Relaxed crystal structures

Pb4ZnTiNb2O12 (Pm), relaxed in r2SCAN:
{"group": "Pm", "cell": {"a": 3.935, "b": 16.393, "c": 4.202, "beta": 90.13}, "sites": [["Pb", "2c", 0, 0.1012, 0], ["Pb", "2c", 0.0433, 0.3832, 0.0016], ["Zn", "1a", 0.5311, 0, 0.4623], ["Ti", "1b", 0.5466, 0.5, 0.4551], ["Nb", "2c", 0.5416, 0.2535, 0.4604], ["O", "1a", 0.0386, 0, 0.3906], ["O", "1a", 0.5635, 0, 0.9322], ["O", "1b", 0.0495, 0.5, 0.3726], ["O", "1b", 0.5499, 0.5, 0.8745], ["O", "2c", 0.0483, 0.2659, 0.3886], ["O", "2c", 0.5488, 0.261, 0.8958], ["O", "2c", 0.5509, 0.3821, 0.3686], ["O", "2c", 0.5587, 0.1413, 0.3962]]}

Pb16Zn4Ti3SnNb8O48 (Cm), relaxed in r2SCAN:
{"group": "Cm", "cell": {"a": 8.273, "b": 15.833, "c": 17.146, "beta": 103.94}, "sites": [["Pb", "4b", 0, 0.1119, 0], ["Pb", "4b", 0.0001, 0.388, 0.9997], ["Pb", "4b", 0.1012, 0.3619, 0.2011], ["Pb", "4b", 0.1018, 0.138, 0.2012], ["Pb", "4b", 0.2347, 0.1257, 0.4805], ["Pb", "4b", 0.2427, 0.3799, 0.4856], ["Pb", "4b", 0.3543, 0.1321, 0.7195], ["Pb", "4b", 0.3584, 0.3751, 0.7149], ["Zn", "2a", 0.2899, 0, 0.1168], ["Zn", "2a", 0.7894, 0, 0.1164], ["Zn", "4b", 0.2735, 0.25, 0.0841], ["Ti", "2a", 0.0263, 0, 0.5994], ["Ti", "4b", 0.0263, 0.2495, 0.6005], ["Sn", "2a", 0.5122, 0, 0.6002], ["Nb", "2a", 0.1486, 0, 0.8428], ["Nb", "2a", 0.4043, 0, 0.3515], ["Nb", "2a", 0.648, 0, 0.8431], ["Nb", "2a", 0.9037, 0, 0.3507], ["Nb", "4b", 0.1525, 0.2499, 0.8491], ["Nb", "4b", 0.4053, 0.2502, 0.3583], ["O", "2a", 0.0121, 0, 0.0913], ["O", "2a", 0.0494, 0, 0.7181], ["O", "2a", 0.1302, 0, 0.3604], ["O", "2a", 0.1654, 0, 0.9544], ["O", "2a", 0.2443, 0, 0.5997], ["O", "2a", 0.3289, 0, 0.2411], ["O", "2a", 0.3687, 0, 0.8403], ["O", "2a", 0.4197, 0, 0.4786], ["O", "2a", 0.5111, 0, 0.0901], ["O", "2a", 0.5408, 0, 0.7217], ["O", "2a", 0.6324, 0, 0.3641], ["O", "2a", 0.6701, 0, 0.9551], ["O", "2a", 0.7533, 0, 0.5989], ["O", "2a", 0.8248, 0, 0.2407], ["O", "2a", 0.8664, 0, 0.8366], ["O", "2a", 0.9349, 0, 0.4833], ["O", "4b", 0.0213, 0.2499, 0.1097], ["O", "4b", 0.045, 0.2489, 0.7169], ["O", "4b", 0.1121, 0.1253, 0.8334], ["O", "4b", 0.1118, 0.374, 0.8345], ["O", "4b", 0.1295, 0.2494, 0.363], ["O", "4b", 0.1869, 0.2492, 0.959], ["O", "4b", 0.2398, 0.2528, 0.6006], ["O", "4b", 0.2473, 0.125, 0.1003], ["O", "4b", 0.2468, 0.3749, 0.1001], ["O", "4b", 0.313, 0.2508, 0.2463], ["O", "4b", 0.3687, 0.2495, 0.8369], ["O", "4b", 0.3776, 0.1251, 0.3657], ["O", "4b", 0.3783, 0.3759, 0.3667], ["O", "4b", 0.4258, 0.251, 0.4821], ["O", "4b", 0.48, 0.1288, 0.5998], ["O", "4b", 0.4935, 0.3752, 0.6001]]}

Pb4ZnTiNb2O12 (Pma2), no spin, relaxed in r2SCAN:
{"group": "Pma2", "cell": {"a": 7.888, "b": 16.571, "c": 4.158}, "sites": [["Pb", "4d", 0.4748, 0.899, 0.005], ["Pb", "4d", 0.4954, 0.384, 1], ["Zn", "2c", 0.25, 0.016, 0.4674], ["Ti", "2c", 0.25, 0.4994, 0.4545], ["Nb", "2c", 0.25, 0.7416, 0.457], ["Nb", "2c", 0.25, 0.252, 0.4608], ["O", "2c", 0.25, 0.9906, 0.9348], ["O", "2c", 0.25, 0.6174, 0.37], ["O", "2c", 0.25, 0.2633, 0.9014], ["O", "2c", 0.25, 0.8538, 0.3822], ["O", "2c", 0.25, 0.4996, 0.8794], ["O", "2c", 0.25, 0.1414, 0.416], ["O", "2c", 0.25, 0.737, 0.8975], ["O", "2c", 0.25, 0.3835, 0.374], ["O", "4d", 0.501, 0.7327, 0.3912], ["O", "2a", 0, 0, 0.3951], ["O", "2b", 0, 0.5, 0.3756]]}

CaPb16Zn3Ti4Nb8O48 (Cm), relaxed in r2SCAN:
{"group": "Cm", "cell": {"a": 8.657, "b": 32.678, "c": 8.994, "beta": 118.74}, "sites": [["Ca", "2a", 0, 0, 0], ["Pb", "4b", 0.0893, 0.4481, 0.7429], ["Pb", "4b", 0.1046, 0.0506, 0.7191], ["Pb", "4b", 0.1149, 0.1917, 0.7634], ["Pb", "4b", 0.1153, 0.3084, 0.7647], ["Pb", "4b", 0.3453, 0.449, 0.25], ["Pb", "4b", 0.3579, 0.0514, 0.2328], ["Pb", "4b", 0.3643, 0.192, 0.2621], ["Pb", "4b", 0.3644, 0.3085, 0.2629], ["Zn", "2a", 0.2635, 0, 0.503], ["Zn", "2a", 0.5076, 0, 0.0073], ["Zn", "2a", 0.7407, 0, 0.5071], ["Ti", "4b", 0.0157, 0.2499, 0.0146], ["Ti", "4b", 0.2659, 0.25, 0.5148], ["Nb", "4b", 0.0081, 0.3719, 0.0117], ["Nb", "4b", 0.0107, 0.1276, 0.0111], ["Nb", "4b", 0.2593, 0.3718, 0.5121], ["Nb", "4b", 0.2603, 0.1283, 0.5102], ["O", "2a", 0.0357, 0, 0.5003], ["O", "2a", 0.1996, 0, 0.27], ["O", "2a", 0.2913, 0, 0.0244], ["O", "2a", 0.408, 0, 0.7569], ["O", "2a", 0.5397, 0, 0.5456], ["O", "2a", 0.6671, 0, 0.2702], ["O", "2a", 0.7581, 0, 0.0268], ["O", "2a", 0.9307, 0, 0.734], ["O", "4b", 0.0439, 0.4281, 0.0227], ["O", "4b", 0.0511, 0.369, 0.5154], ["O", "4b", 0.0521, 0.1316, 0.5138], ["O", "4b", 0.0565, 0.0717, 0.0214], ["O", "4b", 0.0638, 0.1913, 0.0158], ["O", "4b", 0.0645, 0.2498, 0.5158], ["O", "4b", 0.0662, 0.3084, 0.0159], ["O", "4b", 0.1746, 0.3654, 0.2645], ["O", "4b", 0.176, 0.134, 0.2648], ["O", "4b", 0.1861, 0.2499, 0.2656], ["O", "4b", 0.2997, 0.1324, 0.0144], ["O", "4b", 0.3022, 0.0721, 0.524], ["O", "4b", 0.3022, 0.4278, 0.514], ["O", "4b", 0.3027, 0.3694, 0.0147], ["O", "4b", 0.314, 0.2496, 0.0156], ["O", "4b", 0.3147, 0.3087, 0.516], ["O", "4b", 0.3164, 0.1914, 0.5169], ["O", "4b", 0.4249, 0.3663, 0.7641], ["O", "4b", 0.4262, 0.1341, 0.766], ["O", "4b", 0.4362, 0.2501, 0.7655]]}

Pb16Zn4Ti4Nb7AsO48 (Cm), relaxed in r2SCAN:
{"group": "Cm", "cell": {"a": 8.45, "b": 15.64, "c": 16.949, "beta": 104.26}, "sites": [["Pb", "4b", 0, 0.1134, 0], ["Pb", "4b", 0.0226, 0.3862, 0.0094], ["Pb", "4b", 0.1162, 0.1395, 0.2076], ["Pb", "4b", 0.1159, 0.3683, 0.2108], ["Pb", "4b", 0.2591, 0.1231, 0.4956], ["Pb", "4b", 0.2619, 0.3744, 0.4953], ["Pb", "4b", 0.3797, 0.375, 0.7324], ["Pb", "4b", 0.3811, 0.1252, 0.7288], ["Zn", "2a", 0.3269, 0, 0.1178], ["Zn", "2a", 0.8502, 0, 0.1269], ["Zn", "4b", 0.3258, 0.2481, 0.0948], ["Ti", "2a", 0.0879, 0, 0.6123], ["Ti", "2a", 0.5919, 0, 0.6072], ["Ti", "4b", 0.0928, 0.25, 0.6135], ["Nb", "2a", 0.2218, 0, 0.8554], ["Nb", "2a", 0.4606, 0, 0.3611], ["Nb", "2a", 0.9629, 0, 0.3636], ["Nb", "4b", 0.2092, 0.2516, 0.858], ["Nb", "4b", 0.4683, 0.2497, 0.3683], ["As", "2a", 0.6968, 0, 0.8482], ["O", "2a", 0.0078, 0, 0.8518], ["O", "2a", 0.0746, 0, 0.4959], ["O", "2a", 0.0857, 0, 0.0943], ["O", "2a", 0.1963, 0, 0.7288], ["O", "2a", 0.2519, 0, 0.3746], ["O", "2a", 0.3169, 0, 0.9685], ["O", "2a", 0.3865, 0, 0.613], ["O", "2a", 0.4267, 0, 0.25], ["O", "2a", 0.4923, 0, 0.8423], ["O", "2a", 0.5722, 0, 0.4956], ["O", "2a", 0.6092, 0, 0.1032], ["O", "2a", 0.7022, 0, 0.7428], ["O", "2a", 0.7518, 0, 0.374], ["O", "2a", 0.7928, 0, 0.9521], ["O", "2a", 0.8799, 0, 0.6151], ["O", "2a", 0.9332, 0, 0.2525], ["O", "4b", 0.0087, 0.1248, 0.3801], ["O", "4b", 0.01, 0.3761, 0.3784], ["O", "4b", 0.0787, 0.2518, 0.4948], ["O", "4b", 0.1083, 0.2533, 0.1192], ["O", "4b", 0.1318, 0.1253, 0.6121], ["O", "4b", 0.1374, 0.3766, 0.615], ["O", "4b", 0.193, 0.2516, 0.7299], ["O", "4b", 0.2312, 0.3801, 0.8453], ["O", "4b", 0.2468, 0.1271, 0.8454], ["O", "4b", 0.2548, 0.2498, 0.3742], ["O", "4b", 0.293, 0.2511, 0.9695], ["O", "4b", 0.3731, 0.3736, 0.1075], ["O", "4b", 0.3745, 0.1232, 0.1107], ["O", "4b", 0.3839, 0.2498, 0.612], ["O", "4b", 0.4514, 0.2499, 0.2563], ["O", "4b", 0.4887, 0.2536, 0.8492]]}

Pb16Zn4Ti3GeNb8O48 (Cm), relaxed in r2SCAN:
{"group": "Cm", "cell": {"a": 8.341, "b": 15.73, "c": 17.039, "beta": 104.15}, "sites": [["Pb", "4b", 0, 0.1128, 0], ["Pb", "4b", 0, 0.3863, 0.0018], ["Pb", "4b", 0.1015, 0.1381, 0.2027], ["Pb", "4b", 0.1037, 0.3629, 0.2043], ["Pb", "4b", 0.2373, 0.3793, 0.4875], ["Pb", "4b", 0.2413, 0.1217, 0.4871], ["Pb", "4b", 0.353, 0.3743, 0.7168], ["Pb", "4b", 0.3557, 0.1264, 0.7169], ["Zn", "2a", 0.2893, 0, 0.1164], ["Zn", "2a", 0.7914, 0, 0.1179], ["Zn", "4b", 0.2745, 0.2501, 0.0859], ["Ti", "2a", 0.0227, 0, 0.6015], ["Ti", "4b", 0.0265, 0.2499, 0.6025], ["Ge", "2a", 0.5278, 0, 0.6022], ["Nb", "2a", 0.149, 0, 0.8432], ["Nb", "2a", 0.404, 0, 0.3532], ["Nb", "2a", 0.6474, 0, 0.844], ["Nb", "2a", 0.9068, 0, 0.3547], ["Nb", "4b", 0.1523, 0.25, 0.8491], ["Nb", "4b", 0.4064, 0.2502, 0.3612], ["O", "2a", 0.0112, 0, 0.0922], ["O", "2a", 0.0417, 0, 0.7197], ["O", "2a", 0.1325, 0, 0.3657], ["O", "2a", 0.1666, 0, 0.9556], ["O", "2a", 0.2339, 0, 0.6023], ["O", "2a", 0.3303, 0, 0.2429], ["O", "2a", 0.3664, 0, 0.8377], ["O", "2a", 0.4283, 0, 0.4909], ["O", "2a", 0.511, 0, 0.0926], ["O", "2a", 0.5411, 0, 0.714], ["O", "2a", 0.6301, 0, 0.3666], ["O", "2a", 0.6699, 0, 0.9555], ["O", "2a", 0.7413, 0, 0.6008], ["O", "2a", 0.8266, 0, 0.2437], ["O", "2a", 0.8641, 0, 0.8381], ["O", "2a", 0.9274, 0, 0.4849], ["O", "4b", 0.02, 0.2508, 0.1107], ["O", "4b", 0.043, 0.2507, 0.7181], ["O", "4b", 0.1085, 0.3751, 0.8333], ["O", "4b", 0.1103, 0.1254, 0.8347], ["O", "4b", 0.1273, 0.2504, 0.3648], ["O", "4b", 0.1843, 0.251, 0.9602], ["O", "4b", 0.2382, 0.2498, 0.6024], ["O", "4b", 0.2449, 0.1251, 0.1012], ["O", "4b", 0.2462, 0.3751, 0.1024], ["O", "4b", 0.3118, 0.2493, 0.2483], ["O", "4b", 0.3663, 0.2503, 0.8386], ["O", "4b", 0.3767, 0.1237, 0.3699], ["O", "4b", 0.3777, 0.3755, 0.3692], ["O", "4b", 0.4247, 0.2487, 0.485], ["O", "4b", 0.4875, 0.1212, 0.6022], ["O", "4b", 0.4869, 0.374, 0.6019]]}

Pb16Zn4HfTi3Nb8O48 (Cm), relaxed in r2SCAN:
{"group": "Cm", "cell": {"a": 8.362, "b": 32.946, "c": 8.937, "beta": 117.71}, "sites": [["Pb", "4b", 0, 0.0584, 0], ["Pb", "4b", 0.0021, 0.4401, 0.9888], ["Pb", "4b", 0.2408, 0.3007, 0.4737], ["Pb", "4b", 0.2427, 0.1998, 0.4751], ["Pb", "4b", 0.2472, 0.0582, 0.4948], ["Pb", "4b", 0.2596, 0.4398, 0.504], ["Pb", "4b", 0.4919, 0.3004, 0.9754], ["Pb", "4b", 0.493, 0.1997, 0.9757], ["Zn", "4b", 0.1446, 0.2498, 0.7416], ["Zn", "4b", 0.3948, 0.2498, 0.2419], ["Hf", "2a", 0.41, 0, 0.2505], ["Ti", "2a", 0.1505, 0, 0.7487], ["Ti", "2a", 0.6533, 0, 0.7517], ["Ti", "2a", 0.9022, 0, 0.25], ["Nb", "4b", 0.148, 0.1237, 0.7466], ["Nb", "4b", 0.1478, 0.3764, 0.7465], ["Nb", "4b", 0.3972, 0.1237, 0.2459], ["Nb", "4b", 0.3978, 0.3761, 0.2467], ["O", "2a", 0.0633, 0, 0.5019], ["O", "2a", 0.1766, 0, 0.2532], ["O", "2a", 0.3188, 0, 0.9927], ["O", "2a", 0.441, 0, 0.7488], ["O", "2a", 0.5779, 0, 0.5104], ["O", "2a", 0.689, 0, 0.2526], ["O", "2a", 0.8141, 0, 0.0025], ["O", "2a", 0.9436, 0, 0.7564], ["O", "4b", 0.0564, 0.2501, 0.4962], ["O", "4b", 0.059, 0.1174, 0.5011], ["O", "4b", 0.0604, 0.382, 0.5026], ["O", "4b", 0.1672, 0.2502, 0.2589], ["O", "4b", 0.1809, 0.1196, 0.2514], ["O", "4b", 0.1817, 0.379, 0.2518], ["O", "4b", 0.1831, 0.1795, 0.7553], ["O", "4b", 0.1844, 0.3206, 0.7587], ["O", "4b", 0.1943, 0.0592, 0.7508], ["O", "4b", 0.1964, 0.4407, 0.7551], ["O", "4b", 0.3057, 0.25, 0.996], ["O", "4b", 0.3089, 0.1178, 0.0003], ["O", "4b", 0.3095, 0.3827, 0.0017], ["O", "4b", 0.4176, 0.2499, 0.7601], ["O", "4b", 0.4305, 0.3805, 0.7506], ["O", "4b", 0.4314, 0.1195, 0.7527], ["O", "4b", 0.4348, 0.1798, 0.2578], ["O", "4b", 0.4359, 0.3203, 0.2566], ["O", "4b", 0.4404, 0.4407, 0.2532], ["O", "4b", 0.4506, 0.0618, 0.2541]]}

Pb16MgZn3Ti4Nb8O48 (Cm), relaxed in r2SCAN:
{"group": "Cm", "cell": {"a": 8.399, "b": 32.702, "c": 8.914, "beta": 117.97}, "sites": [["Pb", "4b", 0, 0.0504, 0], ["Pb", "4b", 0.0042, 0.1915, 0.0121], ["Pb", "4b", 0.0048, 0.3086, 0.0117], ["Pb", "4b", 0.2429, 0.4493, 0.4889], ["Pb", "4b", 0.2496, 0.0503, 0.496], ["Pb", "4b", 0.2547, 0.3086, 0.5131], ["Pb", "4b", 0.2555, 0.1914, 0.5132], ["Pb", "4b", 0.4959, 0.0504, 0.9886], ["Mg", "2a", 0.6562, 0, 0.7588], ["Zn", "2a", 0.1429, 0, 0.7571], ["Zn", "2a", 0.398, 0, 0.2568], ["Zn", "2a", 0.8977, 0, 0.2584], ["Ti", "4b", 0.1539, 0.2502, 0.7641], ["Ti", "4b", 0.404, 0.25, 0.2641], ["Nb", "4b", 0.1494, 0.1266, 0.7617], ["Nb", "4b", 0.151, 0.3744, 0.7621], ["Nb", "4b", 0.4, 0.1267, 0.2616], ["Nb", "4b", 0.4003, 0.3734, 0.262], ["O", "2a", 0.0615, 0, 0.5118], ["O", "2a", 0.168, 0, 0.2688], ["O", "2a", 0.309, 0, 0.0094], ["O", "2a", 0.4237, 0, 0.7707], ["O", "2a", 0.5563, 0, 0.5093], ["O", "2a", 0.6703, 0, 0.2736], ["O", "2a", 0.8086, 0, 0.0131], ["O", "2a", 0.9168, 0, 0.7751], ["O", "4b", 0.0622, 0.1329, 0.515], ["O", "4b", 0.0633, 0.3676, 0.5157], ["O", "4b", 0.0708, 0.2499, 0.5155], ["O", "4b", 0.1812, 0.431, 0.7693], ["O", "4b", 0.184, 0.1304, 0.2654], ["O", "4b", 0.1839, 0.3697, 0.265], ["O", "4b", 0.1873, 0.0704, 0.7685], ["O", "4b", 0.195, 0.25, 0.2656], ["O", "4b", 0.1979, 0.1908, 0.7661], ["O", "4b", 0.1978, 0.3091, 0.7662], ["O", "4b", 0.3117, 0.1328, 0.0146], ["O", "4b", 0.313, 0.3677, 0.0144], ["O", "4b", 0.3208, 0.2499, 0.0154], ["O", "4b", 0.4329, 0.3703, 0.765], ["O", "4b", 0.435, 0.1302, 0.7653], ["O", "4b", 0.4362, 0.0705, 0.2697], ["O", "4b", 0.4369, 0.4296, 0.2703], ["O", "4b", 0.4448, 0.2499, 0.7657], ["O", "4b", 0.4478, 0.3091, 0.2652], ["O", "4b", 0.4487, 0.1909, 0.2669]]}

Pb16Zn4Ti4Nb7SbO48 (Cm), relaxed in r2SCAN:
{"group": "Cm", "cell": {"a": 8.185, "b": 15.84, "c": 17.141, "beta": 103.77}, "sites": [["Pb", "4b", 0, 0.1111, 0], ["Pb", "4b", 0.0116, 0.3888, 0.0022], ["Pb", "4b", 0.1067, 0.1389, 0.2023], ["Pb", "4b", 0.107, 0.3621, 0.2034], ["Pb", "4b", 0.2496, 0.1226, 0.4873], ["Pb", "4b", 0.2501, 0.3762, 0.4868], ["Pb", "4b", 0.3692, 0.124, 0.7204], ["Pb", "4b", 0.3691, 0.3698, 0.7172], ["Zn", "2a", 0.3316, 0, 0.1185], ["Zn", "2a", 0.8354, 0, 0.1208], ["Zn", "4b", 0.3167, 0.2488, 0.0851], ["Ti", "2a", 0.0775, 0, 0.6023], ["Ti", "2a", 0.58, 0, 0.6004], ["Ti", "4b", 0.081, 0.2496, 0.6039], ["Nb", "2a", 0.2054, 0, 0.8451], ["Nb", "2a", 0.4532, 0, 0.3539], ["Nb", "2a", 0.9538, 0, 0.3549], ["Nb", "4b", 0.202, 0.2501, 0.8507], ["Nb", "4b", 0.4591, 0.25, 0.3614], ["Sb", "2a", 0.7107, 0, 0.8412], ["O", "2a", 0.06, 0, 0.4867], ["O", "2a", 0.0806, 0, 0.0923], ["O", "2a", 0.1724, 0, 0.7196], ["O", "2a", 0.2345, 0, 0.3661], ["O", "2a", 0.2926, 0, 0.9563], ["O", "2a", 0.365, 0, 0.6045], ["O", "2a", 0.4177, 0, 0.244], ["O", "2a", 0.4686, 0, 0.8335], ["O", "2a", 0.5553, 0, 0.4874], ["O", "2a", 0.5852, 0, 0.0935], ["O", "2a", 0.6819, 0, 0.7229], ["O", "2a", 0.7349, 0, 0.3675], ["O", "2a", 0.785, 0, 0.9573], ["O", "2a", 0.8606, 0, 0.6022], ["O", "2a", 0.9173, 0, 0.2448], ["O", "2a", 0.9725, 0, 0.8417], ["O", "4b", 0.061, 0.2504, 0.4856], ["O", "4b", 0.0932, 0.2504, 0.1123], ["O", "4b", 0.115, 0.1249, 0.6025], ["O", "4b", 0.1173, 0.3753, 0.6035], ["O", "4b", 0.1747, 0.2499, 0.7192], ["O", "4b", 0.2221, 0.1255, 0.8357], ["O", "4b", 0.2279, 0.3743, 0.8358], ["O", "4b", 0.237, 0.2501, 0.3666], ["O", "4b", 0.2768, 0.25, 0.9608], ["O", "4b", 0.355, 0.3744, 0.1022], ["O", "4b", 0.3584, 0.1245, 0.1033], ["O", "4b", 0.3635, 0.2506, 0.603], ["O", "4b", 0.4375, 0.2499, 0.2495], ["O", "4b", 0.4709, 0.249, 0.8388], ["O", "4b", 0.4925, 0.3755, 0.3705], ["O", "4b", 0.4927, 0.1243, 0.3702]]}
